Relaxed structures: amorphous SiO2/HfO2 with an oxide layer of 75% Ra and 25% Nd

Each slab has the added oxide between SiO2 below and HfO2 above. Learned potentials melted, quenched and relaxed it. DFT then relaxed only its middle, for up to 12 steps.

A slab (Hf24Nd2O105Ra6Si24), relaxed in r2SCAN:
161
Lattice="10.5 0 0 0 10.5 0 0 0 30" pbc="T T F"
O 4.016 4.548 5.391
O 1.372 5.433 5.51
O 9.2 5.596 5.463
O 5.059 8.904 5.472
O 6.581 5.103 5.597
O 3.246 7.139 5.57
O 7.426 7.683 5.636
O 7.062 10.428 5.709
O 5.934 2.507 5.755
O 2.529 9.743 5.849
O 8.515 2.015 5.858
O 0.161 3.307 6.031
Si 2.9 5.617 5.978
Si 7.759 6.128 6.045
Si 5.436 4.038 6.062
Si 3.629 8.592 6.142
Si 6.535 8.962 6.138
O 0.315 0.647 6.161
Si 0.003 4.905 6.184
Si 7.073 1.446 6.288
Si 9.963 1.967 6.561
Si 1.467 10.311 6.934
O 2.956 5.472 7.604
O 5.168 4.098 7.678
O 7.894 6.068 7.656
O 0.84 8.974 7.652
O 10.377 5.223 7.783
O 3.792 8.636 7.778
O 6.391 8.9 7.777
O 7.075 1.338 7.907
O 2.117 0.875 8.008
O 5.305 6.587 8.137
O 9.82 1.981 8.181
Si 4.356 5.309 8.402
O 4.625 1.343 8.486
Si 5.158 8.145 8.519
Si 9.157 5.873 8.636
O 9.356 9.969 9.043
Si 10.474 8.779 9.065
Si 3.204 1.042 9.218
O 9.71 7.324 9.155
Si 6.259 1.611 9.282
Si 9.316 1.064 9.39
O 6.324 3.221 9.749
O 8.649 4.883 9.857
O 3.963 4.984 9.925
O 7.947 1.49 10.082
O 5.279 8.409 10.093
O 3.464 10.257 10.244
O 2.457 2.079 10.277
O 0.845 8.954 10.431
O 5.884 0.563 10.518
Si 7.318 4.223 10.527
O 10.347 1.349 10.591
O 6.347 5.514 10.924
Si 4.904 9.807 10.859
Si 1.186 1.868 11.312
Si 4.779 5.112 11.294
Si 0.936 9.401 12.027
O 7.652 3.614 12.053
O 1.502 0.481 12.182
O 0.881 3.121 12.245
O 4.95 3.723 12.156
O 4.173 6.282 12.19
O 5.199 9.604 12.408
Ra 7.957 0.62 12.611
O 9.983 9.328 12.742
O 2.071 8.555 12.832
Si 6.318 3.646 13.109
Ra 6.659 7.425 13.272
Ra 3.786 1.052 13.532
Nd 10.265 4.628 13.684
Hf 2.978 6.867 13.659
O 1.054 6.335 13.935
O 6.251 2.333 14.014
O 6.42 4.932 14.032
O 4.282 7.89 14.674
O 3.35 5.092 14.822
O 8.787 6.31 15
O 0.942 3.667 15.209
Ra 10.487 8.398 15.284
Si 2.398 4.108 15.714
O 6.994 9.804 15.685
O 3.375 2.748 15.856
O 4.252 10.438 15.958
Nd 5.602 4.063 16.112
O 6.399 6.916 16.153
Hf 5.229 8.671 16.314
O 1.317 0.482 16.35
Si 7.915 6.307 16.385
Hf 3.041 1.028 16.994
O 7.644 4.815 16.977
O 9.197 1.378 17.063
O 2.228 4.781 17.184
Hf 7.412 0.433 17.317
O 6.111 2.118 17.41
O 8.654 7.232 17.513
O 3.742 7.976 17.563
Hf 0.15 0.262 18.024
O 0.65 8.689 18.071
O 6.047 9.386 18.091
O 8.877 9.811 18.323
O 4.896 4.367 18.401
O 2.668 2.436 18.472
Ra 9.394 3.538 18.672
O 2.535 10.409 18.734
Hf 2.942 4.407 18.973
Hf 2.621 8.366 19.051
Hf 9.426 8.1 19.192
O 7.076 0.955 19.449
Hf 5.759 2.567 19.439
O 9.708 6.107 19.643
O 2.411 6.321 19.559
O 0.563 1.227 19.708
Ra 6.372 6.183 19.722
O 4.553 0.916 19.988
Hf 5.963 9.889 19.995
Hf 2.545 1.428 20.199
O 1.094 4.046 20.218
O 7.225 3.589 20.299
O 7.629 8.561 20.416
O 4.206 8.66 20.394
O 3.936 3.284 20.512
O 0.669 8.151 20.506
Hf 0.809 6.014 20.713
O 2.391 4.882 22.11
O 5.893 4.883 22.109
O 9.391 4.882 22.108
O 2.39 10.134 22.122
O 5.893 10.133 22.119
O 9.389 10.134 22.124
O 2.392 2.353 22.309
O 5.889 2.354 22.31
O 9.39 2.355 22.31
O 2.391 7.608 22.314
O 5.89 7.607 22.313
O 9.391 7.607 22.314
Hf 0.641 3.468 22.591
Hf 4.14 3.467 22.593
Hf 7.639 3.469 22.591
Hf 0.641 8.722 22.606
Hf 4.142 8.72 22.604
Hf 7.641 8.721 22.605
Hf 2.39 0.885 23.704
Hf 5.89 0.883 23.703
Hf 9.389 0.886 23.705
Hf 2.39 6.13 23.696
Hf 5.89 6.13 23.696
Hf 9.39 6.129 23.696
O 0.641 2.03 24.121
O 4.139 2.028 24.124
O 7.638 2.03 24.122
O 0.64 4.834 24.066
O 4.142 4.834 24.066
O 7.643 4.835 24.066
O 0.641 7.274 24.125
O 4.139 7.274 24.126
O 7.638 7.275 24.125
O 0.642 10.088 24.081
O 4.145 10.086 24.078
O 7.639 10.088 24.08

A slab (Hf24Nd2O105Ra6Si24), relaxed in r2SCAN:
161
Lattice="10.5 0 0 0 10.5 0 0 0 30" pbc="T T F"
O 6.726 3.791 5.146
O 4.233 2.712 5.216
O 1.91 1.123 5.606
O 9.252 4.657 5.643
Si 5.255 3.833 5.832
O 4.84 5.424 5.81
O 0.233 6.815 5.96
O 0.331 9.541 5.981
Si 3.357 1.663 6.133
Si 7.985 3.82 6.174
O 4.16 0.255 6.36
O 8.543 8.26 6.435
O 8.288 2.269 6.493
Si 10.364 5.351 6.598
Si 10.164 8.204 6.595
Si 1.011 0.326 6.707
O 1.026 4.237 6.741
O 6.202 9.382 6.834
O 4.175 7.852 6.966
Si 4.406 6.244 7.176
Si 4.647 9.438 7.213
O 10.489 1.35 7.413
O 2.946 2.609 7.413
O 5.408 3.419 7.428
Si 7.622 9.087 7.488
O 7.623 4.59 7.564
O 3.037 5.492 7.567
Si 8.918 1.454 7.731
Si 2.288 4.052 7.742
O 8.337 10.475 7.825
O 1.908 10.267 7.931
O 9.9 5.67 8.13
O 10.433 8.205 8.209
Si 6.268 4.406 8.418
O 5.475 5.844 8.384
O 4.267 9.809 8.755
O 7.386 8.302 8.873
O 8.599 2.178 9.129
Si 10.288 6.881 9.136
O 1.607 4.005 9.225
Si 2.854 10.302 9.347
O 6.866 3.93 9.899
O 1.054 6.981 10.107
O 9.072 7.095 10.244
Si 8.31 3.17 10.303
O 3.483 0.947 10.363
Si 7.711 7.976 10.386
O 2.147 9.277 10.353
Si 0.825 3.748 10.642
O 9.602 4.112 10.627
O 7.835 9.512 10.973
O 6.563 7.04 11.061
Si 1.188 8.268 11.132
O 0.848 2.274 11.165
O 7.98 2.079 11.546
O 1.582 4.812 11.684
O 10.447 9.113 11.746
Si 7.575 0.396 11.785
O 5.968 0.566 11.771
Si 4.354 1.008 11.777
O 4.021 6.141 11.995
Si 5.563 6.687 12.325
O 1.832 7.484 12.403
O 4.15 2.363 12.54
Si 2.455 5.934 12.489
O 3.731 10.241 12.697
O 5.487 8.191 12.976
O 8.554 0.1 13.08
Si 9.84 9.516 13.247
O 6.209 5.588 13.297
Ra 1.671 2.018 13.515
Nd 7.327 3.649 13.549
Si 4.47 9.203 13.684
O 2.196 5.667 14.056
O 9.438 8.189 14.078
O 0.534 10.137 14.145
O 3.47 8.284 14.574
Nd 1.117 7.74 14.908
O 5.224 9.993 14.935
O 5.975 2.881 15.047
O 8.625 3.583 15.336
Ra 4.07 4.629 15.58
O 3.286 2.011 15.824
Hf 5.146 1.306 16.11
Hf 4.195 8.77 16.48
Ra 8.123 9.204 16.473
O 7.194 1.115 16.55
O 2.124 9.03 16.694
Hf 7.418 3.122 16.829
O 6.467 5.014 16.909
O 0.418 6.948 17.086
O 5.94 7.989 17.178
O 3.625 6.973 17.359
O 4.421 10.447 17.502
Ra 1.8 0.938 17.627
O 5.391 2.67 17.665
Hf 5.733 6.267 18.21
Hf 1.911 7.571 18.196
O 8.429 2.991 18.606
O 4.267 4.907 18.851
Ra 9.952 5.206 19.169
O 7.864 9.323 19.211
O 7.402 5.865 19.302
O 2.632 9.158 19.392
Hf 4.876 3.056 19.53
O 1.968 6.129 19.565
O 3.104 2.147 19.663
O 6.37 1.914 20.219
O 0.101 8.592 20.203
Ra 5.321 9.832 20.181
O 0.049 2.427 20.281
O 5.24 6.938 20.295
Hf 8.3 2.331 20.512
Hf 3.577 5.744 20.74
Hf 8.786 9.12 20.826
Hf 1.764 2.339 21.149
O 5.284 4.411 21.066
Hf 1.768 9.062 21.121
Hf 6.782 5.757 21.159
O 8.086 4.101 21.447
O 8.398 0.492 21.478
O 2.324 0.439 21.591
O 2.587 4.098 21.56
O 2.853 7.511 21.627
O 7.918 7.484 21.581
O 4.33 2.274 23.213
O 9.58 2.272 23.214
O 4.329 5.764 23.215
O 9.577 5.762 23.215
O 4.325 9.268 23.21
O 9.576 9.263 23.212
O 1.802 2.265 23.414
O 7.051 2.266 23.408
O 1.8 5.762 23.415
O 7.05 5.765 23.411
O 1.797 9.261 23.408
O 7.049 9.266 23.402
Hf 2.911 0.512 23.695
Hf 8.163 0.516 23.694
Hf 2.917 4.014 23.702
Hf 8.166 4.015 23.698
Hf 2.912 7.512 23.698
Hf 8.162 7.515 23.695
Hf 0.327 2.262 24.801
Hf 5.578 2.264 24.798
Hf 0.326 5.76 24.803
Hf 5.578 5.765 24.8
Hf 0.325 9.258 24.799
Hf 5.577 9.264 24.794
O 1.47 0.507 25.221
O 4.28 0.518 25.167
O 6.722 0.512 25.219
O 9.529 0.516 25.168
O 1.475 4.01 25.227
O 4.284 4.018 25.177
O 6.725 4.013 25.221
O 9.533 4.015 25.176
O 1.471 7.512 25.226
O 4.281 7.519 25.169
O 6.722 7.518 25.22
O 9.529 7.512 25.171

A slab (Hf24Nd2O105Ra6Si24), relaxed in r2SCAN:
161
Lattice="10.5 0 0 0 10.5 0 0 0 30" pbc="T T F"
O 2.177 1.953 5.022
O 4.917 3.121 5.284
O 10.025 1.533 5.44
O 7.594 2.522 5.537
O 1.139 9.95 5.542
O 7.888 10.375 5.669
Si 1.027 1.058 5.801
Si 3.613 2.255 5.795
O 4.228 0.771 5.969
Si 8.544 1.323 6.085
Si 6.32 3.353 6.121
O 6.665 4.953 6.129
O 7.317 7.693 6.066
O 0.892 7.412 6.281
O 9.104 5.886 6.402
O 3.289 8.769 6.42
O 0.946 4.78 6.623
Si 1.653 8.799 6.59
Si 7.544 6.204 6.709
Si 7.343 9.203 6.67
Si 0.102 6.146 6.931
Si 4.272 9.977 6.939
O 3.107 3.1 7.095
O 5.803 9.532 7.061
O 1.308 1.248 7.406
O 6.145 2.661 7.6
Si 2.081 4.221 7.631
O 8.712 1.345 7.73
O 8.376 9.32 7.95
O 3.034 5.487 7.986
O 1.35 9.315 8.131
O 3.615 0.023 8.324
O 7.179 6.339 8.288
Si 2.012 0.276 8.518
O 10.498 6.438 8.511
Si 8.544 0.18 8.854
O 1.133 4.078 8.988
O 5.346 4.42 8.982
Si 5.862 2.911 9.165
Si 3.959 5.144 9.339
O 7.077 0.302 9.585
Si 6.303 6.697 9.62
Si 0.516 5.434 9.7
O 4.705 1.982 9.803
O 4.657 6.55 9.772
O 2.133 1.206 9.886
O 6.494 8.27 9.862
O 9.664 0.202 10.013
O 7.135 2.952 10.181
O 3.261 3.985 10.337
O 9.662 5.01 10.46
Si 3.285 2.298 10.552
Si 6.524 9.66 10.643
O 1.564 6.183 10.703
O 7.041 5.825 10.76
Si 8.469 5.484 11.405
Si 9.086 0.168 11.546
O 5.221 10.033 11.457
O 7.853 9.613 11.66
Si 7.4 2.835 11.78
O 8.472 1.601 12.006
O 3.18 1.933 12.113
Si 1.981 6.575 12.274
O 8.893 6.741 12.296
O 8.19 4.178 12.361
O 3.394 7.366 12.43
Nd 3.119 9.749 12.413
O 10.251 10.169 12.523
O 0.92 7.827 12.642
O 6.148 2.831 12.762
O 1.899 5.313 13.246
O 6.731 7.8 13.589
Si 0.169 8.951 13.56
Si 8.191 7.18 13.708
Ra 6.511 0.224 13.931
Nd 3.522 3.563 13.966
O 5.164 5.252 13.978
O 4.262 9.34 14.162
O 9.306 8.307 14.272
Hf 4.758 7.33 14.377
Hf 6.896 4.297 14.451
O 8.225 5.852 14.649
O 1.199 9.566 14.584
O 7.547 2.527 15.082
O 4.794 1.831 15.175
O 3.315 6.933 15.71
Ra 0.904 6.112 15.753
O 2.369 3.676 15.886
O 5.675 7.727 16.086
O 6.217 4.289 16.36
Ra 2.831 10.459 16.558
Hf 5.987 2.375 16.672
Ra 9.663 2.949 16.928
Ra 7.939 8.622 17.233
Hf 4.328 7.021 17.537
O 7.534 1.543 17.693
O 9.006 5.34 17.821
O 1.312 1.905 17.855
O 4.378 2.129 17.896
Hf 2.691 3.596 17.936
O 4.047 5.144 18.029
O 1.186 4.901 18.206
O 2.992 8.179 18.366
O 10.085 7.791 18.537
O 6.026 7.635 18.667
Ra 6.7 5.01 19.044
O 9.666 0.086 19.137
Hf 10.245 5.905 19.228
O 6.022 10.49 19.203
O 2.7 0.16 19.282
Hf 7.836 1.008 19.709
Hf 0.878 1.159 19.712
Hf 4.422 1.187 19.814
O 9.649 2.606 19.848
O 2.752 2.776 19.91
O 6.231 2.488 20.04
Hf 2.68 8.656 20.342
Hf 5.911 8.675 20.402
Hf 9.79 8.674 20.381
O 8.616 6.588 20.482
O 7.878 9.427 20.476
O 0.996 7.078 20.565
O 4.419 7.136 20.634
O 0.954 9.73 20.751
O 4.326 9.77 20.894
O 0.892 4.454 21.327
O 7.929 4.28 21.511
O 4.492 4.394 21.465
O 8.032 1.681 21.683
O 0.969 1.89 21.692
O 4.398 1.89 21.737
Hf 9.706 3.322 21.857
Hf 2.697 3.44 21.889
Hf 6.17 3.348 21.967
O 2.714 7.816 22.314
O 6.216 7.815 22.309
O 9.728 7.812 22.313
Hf 0.986 6.278 22.513
Hf 4.486 6.282 22.511
Hf 7.99 6.279 22.511
O 2.735 5.293 23.01
O 6.236 5.295 23.008
O 9.734 5.289 23.018
O 2.719 10.386 22.991
O 6.224 10.388 22.979
O 9.719 10.382 22.994
Hf 0.965 0.985 23.538
Hf 4.466 0.987 23.528
Hf 7.967 0.987 23.54
O 2.724 2.323 23.693
O 6.223 2.323 23.695
O 9.726 2.319 23.711
Hf 2.721 8.718 24.12
Hf 6.222 8.723 24.115
Hf 9.725 8.715 24.121
O 7.976 7.47 24.249
O 0.976 7.464 24.258
O 4.475 7.468 24.252
O 0.971 9.905 24.84
O 4.477 9.909 24.831
O 7.965 9.908 24.84

A slab (Hf24Nd2O105Ra6Si24), relaxed in r2SCAN:
161
Lattice="10.5 0 0 0 10.5 0 0 0 30" pbc="T T F"
O 7.251 0.693 5.322
O 4.544 0.043 5.405
O 0.292 7.362 5.352
O 9.718 9.804 5.437
O 3.735 7.748 5.546
O 1.915 9.595 5.477
O 5.562 2.706 5.795
O 0.119 4.393 5.77
Si 0.486 8.895 5.922
Si 3.477 9.357 5.927
Si 5.759 1.071 5.958
Si 8.717 0.44 6.053
O 9.642 1.796 6.052
O 4.323 5.068 6.052
Si 0.344 5.976 6.249
Si 3.5 6.407 6.508
Si 5.507 4.121 6.667
O 1.92 6.02 6.726
Si 10.071 3.192 6.764
O 6.832 5.11 6.799
O 9.479 6.137 7.178
O 8.721 3.647 7.529
O 8.28 10.356 7.525
O 5.866 0.78 7.555
O 0.529 8.757 7.556
O 3.595 9.379 7.556
Si 8.234 5.179 7.666
O 4.152 6.838 7.936
O 6.113 8.684 7.941
O 0.654 3.058 7.98
O 5.189 3.599 8.175
Si 6.819 10.139 8.208
Si 4.563 8.34 8.36
O 0.574 0.648 8.552
O 3.061 2.028 8.67
Si 1.421 1.994 8.922
Si 0.458 9.596 8.928
Si 4.062 3.189 9.333
O 8.106 5.339 9.279
O 9.516 9.367 9.633
O 6.855 10.494 9.81
O 0.143 4.576 9.874
O 4.713 8.294 9.986
O 1.595 9.24 10.022
O 2.803 4.182 10.118
O 7.451 7.784 10.221
Si 9.355 5.418 10.311
O 9.916 6.922 10.335
Si 1.277 3.617 10.528
O 4.947 3.04 10.622
Si 8.973 8.192 10.577
Si 5.974 7.837 10.949
Si 6.742 0.053 11.439
O 2.912 0.499 11.463
Si 1.726 9.868 11.526
O 8.96 4.939 11.831
O 5.727 6.493 11.757
O 0.327 0.169 11.894
O 5.576 1.008 11.984
O 6.248 9.079 11.98
O 8.164 0.458 12.12
O 0.844 3.599 12.131
O 9.145 8.608 12.15
Nd 4.544 4.58 12.251
Si 4.067 0.859 12.557
O 2.037 8.776 12.625
Si 9.474 10.141 12.709
Si 10.161 4.555 12.902
O 3.71 2.307 13.234
O 0.481 5.96 13.167
O 3.201 6.236 13.413
O 4.075 10.255 13.74
Ra 7.615 6.837 13.962
Hf 3.32 8.341 14.135
O 5.493 4.133 14.248
Si 1.777 5.974 14.165
O 9.624 3.941 14.26
O 9.77 10.222 14.261
Ra 0.969 1.972 14.546
O 5.255 8.015 14.724
Hf 4.882 2.385 15.012
O 1.834 4.658 15.11
O 1.71 7.266 15.132
O 6.144 0.949 15.505
O 3.257 1.454 15.921
O 3.367 9.066 16.021
Hf 5.351 9.659 16.04
O 9.331 6.973 16.278
O 7.265 5.628 16.371
Ra 4.451 5.825 16.464
O 6.844 8.527 16.64
Ra 0.47 9.12 16.723
O 4.864 3.212 16.844
Nd 0.333 5.231 16.869
O 0.003 2.943 17.149
Ra 7.653 2.897 17.408
Hf 7.836 7.117 17.702
Hf 3.779 1.672 17.806
O 4.92 10.368 17.951
O 1.899 6.335 18.214
O 2.048 0.464 18.497
O 9.024 5.505 18.493
O 9.649 0.615 18.55
O 5.95 6.218 18.605
O 2.441 2.949 18.679
O 8.933 8.465 18.84
Hf 0.547 2.082 18.855
O 5.596 1.974 19.095
O 6.375 8.729 19.776
Hf 5.742 0.126 19.935
O 9.832 3.279 19.914
O 3.458 8.53 19.926
Hf 2.073 7.035 19.999
O 0.806 8.674 20.094
Hf 9.351 9.964 20.121
Hf 5.712 7.037 20.323
Hf 2.267 10.095 20.293
Hf 9.308 5.077 20.376
Ra 4.084 3.545 20.59
O 7.605 0.492 20.712
O 0.527 0.729 20.8
O 3.975 0.691 20.834
O 0.501 5.979 20.845
O 3.885 6.168 20.824
O 7.468 6.049 20.868
O 2.242 4.675 22.495
O 5.742 4.673 22.493
O 9.239 4.675 22.496
O 2.244 9.925 22.492
O 5.74 9.922 22.494
O 9.239 9.925 22.491
O 5.741 1.949 22.688
O 2.242 1.952 22.688
O 9.241 1.951 22.687
O 2.24 7.2 22.686
O 5.741 7.197 22.688
O 9.24 7.199 22.687
Hf 0.491 0.837 22.974
Hf 3.99 0.834 22.979
Hf 7.49 0.834 22.978
Hf 0.49 6.085 22.979
Hf 3.99 6.084 22.976
Hf 7.49 6.084 22.979
Hf 2.243 3.42 24.079
Hf 5.742 3.419 24.076
Hf 9.241 3.42 24.078
Hf 2.242 8.67 24.075
Hf 5.741 8.668 24.077
Hf 9.241 8.67 24.074
O 3.992 4.711 24.449
O 0.49 9.963 24.444
O 7.492 9.961 24.449
O 0.491 2.272 24.503
O 3.991 2.27 24.505
O 7.492 2.27 24.504
O 0.491 4.713 24.451
O 7.489 4.711 24.451
O 0.491 7.523 24.502
O 3.99 7.52 24.501
O 7.491 7.52 24.503
O 3.99 9.961 24.451

A slab (Hf24Nd2O105Ra6Si24), relaxed in r2SCAN:
161
Lattice="10.5 0 0 0 10.5 0 0 0 30" pbc="T T F"
O 6.674 5.241 5.253
O 9.338 4.465 5.393
O 5.724 2.921 5.497
O 8.583 6.984 5.482
O 5.652 0.36 5.626
O 3.814 4.537 5.708
O 0.122 8.522 5.724
O 7.84 9.416 5.721
O 0.932 2.723 5.769
Si 8.158 5.497 5.882
O 5.369 8.294 5.873
O 1.144 0.239 5.967
Si 5.435 4.437 5.952
O 3.397 1.702 6.06
O 3.029 6.829 6.089
Si 9.041 8.372 6.138
Si 5.002 1.686 6.243
Si 0.051 3.935 6.347
Si 6.322 9.556 6.287
Si 1.845 1.586 6.47
O 1.177 5.092 6.569
O 2.973 9.179 6.614
Si 1.333 9.261 6.571
Si 2.759 5.348 6.67
Si 4.019 7.942 6.705
O 5.596 4.886 7.514
O 8.157 5.403 7.51
O 9.838 3.473 7.742
O 5.412 1.902 7.788
O 8.956 8.503 7.76
O 6.14 9.698 7.904
O 1.737 1.59 8.089
O 4.577 7.365 8.141
O 0.969 8.95 8.128
O 3.217 5.222 8.253
Si 8.679 4.283 8.56
Si 4.744 5.787 8.567
O 9.903 0.354 8.822
Si 5.667 0.53 8.799
Si 9.995 9.21 8.773
O 7.448 3.324 9.018
Si 0.768 1.06 9.315
O 4.239 0.216 9.483
O 9.526 5.087 9.673
O 4.978 3.54 9.853
O 6.779 0.706 9.968
O 4.734 6.045 10.132
O 1.712 0.113 10.195
Nd 2.803 3.597 10.175
O 0.407 2.341 10.274
Si 6.491 3.653 10.298
O 9.812 8.628 10.276
Si 3.241 0.279 10.772
O 6.987 5.127 10.768
Si 10.178 5.161 11.13
O 1.267 4.882 11.238
O 3.326 1.754 11.443
Si 5.808 6.078 11.373
Si 7.228 1.14 11.494
O 8.872 1.251 11.561
O 6.757 2.712 11.587
Si 10.086 2.285 11.743
O 3.511 9.565 11.783
O 9.845 6.516 11.919
O 6.263 7.459 11.883
Si 10.087 8.181 11.864
O 9.574 3.86 12.005
O 1.162 8.447 12.101
O 4.979 5.107 12.447
O 6.538 0.463 12.744
O 3.228 7.078 12.746
Si 2.623 8.599 12.786
O 0.6 2.06 12.955
O 9.23 8.789 13.046
Si 4.058 5.939 13.553
Ra 4.728 2.396 13.7
Nd 0.986 4.129 13.782
O 3.055 4.753 14.041
Ra 6.752 8.643 13.978
O 2.624 9.235 14.241
O 5.029 6.549 14.635
Ra 0.811 10.064 15.742
O 0.659 3.435 15.819
O 3.724 2.626 16.294
Ra 4.667 6.324 17.132
Hf 2.13 3.071 17.206
Ra 9.516 5.67 17.164
O 6.66 8.486 17.319
O 7.012 5.196 17.616
O 1.29 8.311 17.65
O 1.342 1.343 17.812
O 1.702 5.013 17.809
Ra 6.38 1.325 18.38
O 5.141 3.726 19.088
Hf 7.207 8.377 19.123
O 8.398 10.061 19.211
O 8.561 6.766 19.286
O 8.022 3.24 19.391
O 3.197 6.679 19.442
Hf 1.96 8.43 19.422
O 3.163 10.175 19.393
O 2.523 3.114 19.485
Hf 6.764 4.856 19.528
Hf 1.7 1.138 19.781
Hf 1.762 5.135 19.774
O 5.933 6.805 19.785
O 5.837 9.427 20.151
O 0.791 6.969 20.327
O 0.702 9.81 20.269
O 10.448 4.602 20.359
O 10.442 1.686 20.516
O 5.327 1.544 20.741
Hf 4.266 3.207 20.877
Hf 9.33 10.317 20.911
Hf 9.139 3.125 20.988
Hf 9.466 6.575 21.017
Hf 4.41 6.567 21.071
Hf 4.371 10.272 21.055
O 5.468 4.812 21.314
O 8.546 8.406 21.441
O 2.89 1.406 21.488
O 2.948 4.977 21.456
O 8.177 4.996 21.479
O 3.324 8.396 21.478
O 8.172 1.384 21.561
O 4.203 3.172 23.145
O 9.454 3.186 23.152
O 4.211 6.667 23.153
O 9.462 6.691 23.162
O 4.209 10.168 23.15
O 9.461 10.177 23.155
O 1.674 3.175 23.338
O 6.926 3.181 23.345
O 1.681 6.678 23.35
O 1.68 10.175 23.347
O 6.932 6.68 23.357
O 6.93 10.176 23.351
Hf 2.79 1.426 23.627
Hf 8.04 1.43 23.632
Hf 2.794 4.924 23.628
Hf 8.044 4.93 23.641
Hf 2.795 8.425 23.634
Hf 8.048 8.43 23.646
Hf 0.206 3.178 24.735
Hf 5.452 3.174 24.733
Hf 0.212 6.68 24.745
Hf 5.457 6.672 24.741
Hf 0.207 10.179 24.74
Hf 5.456 10.173 24.738
O 4.155 1.425 25.104
O 9.406 1.437 25.106
O 4.159 4.917 25.107
O 9.413 4.934 25.115
O 4.16 8.421 25.111
O 9.412 8.438 25.126
O 1.35 1.429 25.157
O 6.597 1.426 25.157
O 1.356 4.924 25.156
O 6.602 4.923 25.166
O 1.355 8.43 25.162
O 6.602 8.426 25.168

A slab (Hf24Nd2O105Ra6Si24), relaxed in r2SCAN:
161
Lattice="10.5 0 0 0 10.5 0 0 0 30" pbc="T T F"
O 9.456 5.36 5.32
O 6.75 5.894 5.342
O 4.896 7.964 5.316
O 4.37 0.25 5.616
O 0.571 7.324 5.616
O 1.628 4.806 5.702
O 2.514 9.02 5.717
O 4.18 5.397 5.774
Si 5.356 6.507 5.935
Si 4.083 9.208 6.04
O 6.089 2.103 6.083
O 3.513 2.834 6.061
Si 8.049 5.33 6.147
Si 0.357 5.767 6.055
O 0.042 10.028 6.07
Si 1.043 8.726 6.277
Si 4.574 1.642 6.434
Si 3.06 4.377 6.375
O 7.927 3.803 6.655
O 8.487 1.21 6.852
Si 7.349 2.369 7.064
Si 9.803 0.37 7.274
O 8.207 6.273 7.467
O 5.62 6.753 7.518
O 4.476 9.098 7.621
O 0.142 5.611 7.676
O 1.114 8.47 7.869
O 4.504 1.344 8.039
O 0.369 1.413 7.979
O 2.906 4.525 7.998
O 9.441 9.755 8.403
Si 4.758 7.742 8.455
O 6.78 2.412 8.6
Si 9.351 6.058 8.581
O 3.315 7.041 8.621
Si 0.017 8.71 9.027
Si 2.837 5.617 9.192
Si 5.52 1.587 9.273
O 9.569 7.456 9.322
Si 0.92 1.662 9.521
O 9.049 4.961 9.709
O 5.465 8.106 9.834
O 1.48 0.182 9.894
O 2.124 2.709 9.904
O 5.842 0.188 10.032
O 1.478 5.947 10.021
O 3.794 4.875 10.242
O 4.763 2.466 10.381
O 10.145 1.926 10.48
O 0.851 8.507 10.532
Si 3.456 3.351 10.677
Si 5.168 9.394 10.773
O 3.537 9.539 10.869
Si 1.971 9.685 11.088
Si 8.908 5.194 11.326
Si 1.069 6.851 11.31
O 10.181 6.221 11.81
O 7.602 5.779 11.919
Si 9.906 2.314 12.055
O 9.301 3.795 12.099
O 3.266 3.503 12.25
O 5.692 9.127 12.227
O 2.084 7.393 12.362
O 1.515 10.256 12.545
O 0.889 2.311 12.771
O 9.034 1.276 12.922
O 8.055 9.098 13.368
Si 1.62 1.099 13.538
Si 6.439 9.033 13.669
O 3.149 1.511 13.818
Si 3.662 3.104 13.756
O 5.207 3.108 14.12
Hf 9.613 10.012 14.176
Ra 8.614 6.402 14.264
O 6.185 7.706 14.542
O 6.029 10.363 14.515
Nd 7.219 1.98 14.652
O 2.77 4.015 14.765
O 0.922 0.625 14.903
O 10.312 8.418 14.949
Ra 2.095 7.269 15.204
O 8.208 3.873 15.608
O 8.74 0.338 15.676
Ra 5.483 5.02 16.13
Ra 3.899 0.271 16.172
O 0.29 5.329 16.163
Hf 1.928 4.092 16.635
O 6.31 1.782 16.747
Ra 6.905 9.056 16.901
O 4.154 8.151 17.051
Hf 9.167 4.578 17.225
O 7.742 6.162 17.237
O 3.214 2.627 17.258
O 3.055 5.499 17.272
Nd 10.358 0.908 17.366
O 0.326 3.189 17.624
O 1.623 7.277 18.335
O 8.222 3.27 18.492
O 8.38 0.457 18.584
Hf 6.862 1.824 18.606
Hf 3.608 7.147 18.642
O 5.045 0.439 18.704
O 5.325 5.714 18.683
O 0.086 9.55 18.665
O 1.839 0.898 18.786
Hf 10.379 7.511 19.093
Hf 3.553 2.003 19.168
O 9.431 5.72 19.163
Hf 7.202 6.557 19.211
O 8.383 8.239 19.251
O 5.457 2.928 19.543
O 5.833 8.165 19.472
O 3.223 8.84 19.854
O 3.03 3.591 20.128
Hf 1.574 9.96 20.234
Hf 5.03 9.754 20.335
Hf 8.808 9.951 20.29
Ra 0.175 3.445 20.382
Hf 4.812 4.696 20.405
O 6.9 0.348 20.735
O 3.535 6.166 20.725
O 10.345 0.693 20.821
O 0.101 8.378 20.795
O 3.371 0.669 20.852
O 6.743 5.669 20.878
O 1.596 4.67 22.472
O 5.103 4.671 22.474
O 8.597 4.668 22.476
O 1.596 9.92 22.472
O 5.106 9.92 22.473
O 8.597 9.918 22.476
O 1.596 1.944 22.664
O 5.098 1.945 22.666
O 8.595 1.943 22.672
O 1.598 7.195 22.664
O 5.1 7.195 22.668
O 8.598 7.194 22.67
Hf 3.348 0.831 22.956
Hf 6.847 0.828 22.961
Hf 10.346 0.829 22.958
Hf 3.349 6.081 22.956
Hf 6.849 6.078 22.959
Hf 10.347 6.079 22.957
Hf 1.597 3.415 24.054
Hf 5.098 3.414 24.056
Hf 8.597 3.414 24.059
Hf 1.6 8.665 24.054
Hf 5.101 8.665 24.056
Hf 8.6 8.664 24.059
O 3.347 4.707 24.425
O 6.847 4.705 24.433
O 10.346 4.707 24.43
O 3.349 9.957 24.424
O 6.848 9.955 24.434
O 10.348 9.957 24.431
O 3.346 2.267 24.48
O 6.845 2.264 24.486
O 10.348 2.266 24.483
O 3.349 7.517 24.481
O 6.849 7.514 24.485
O 10.351 7.516 24.482
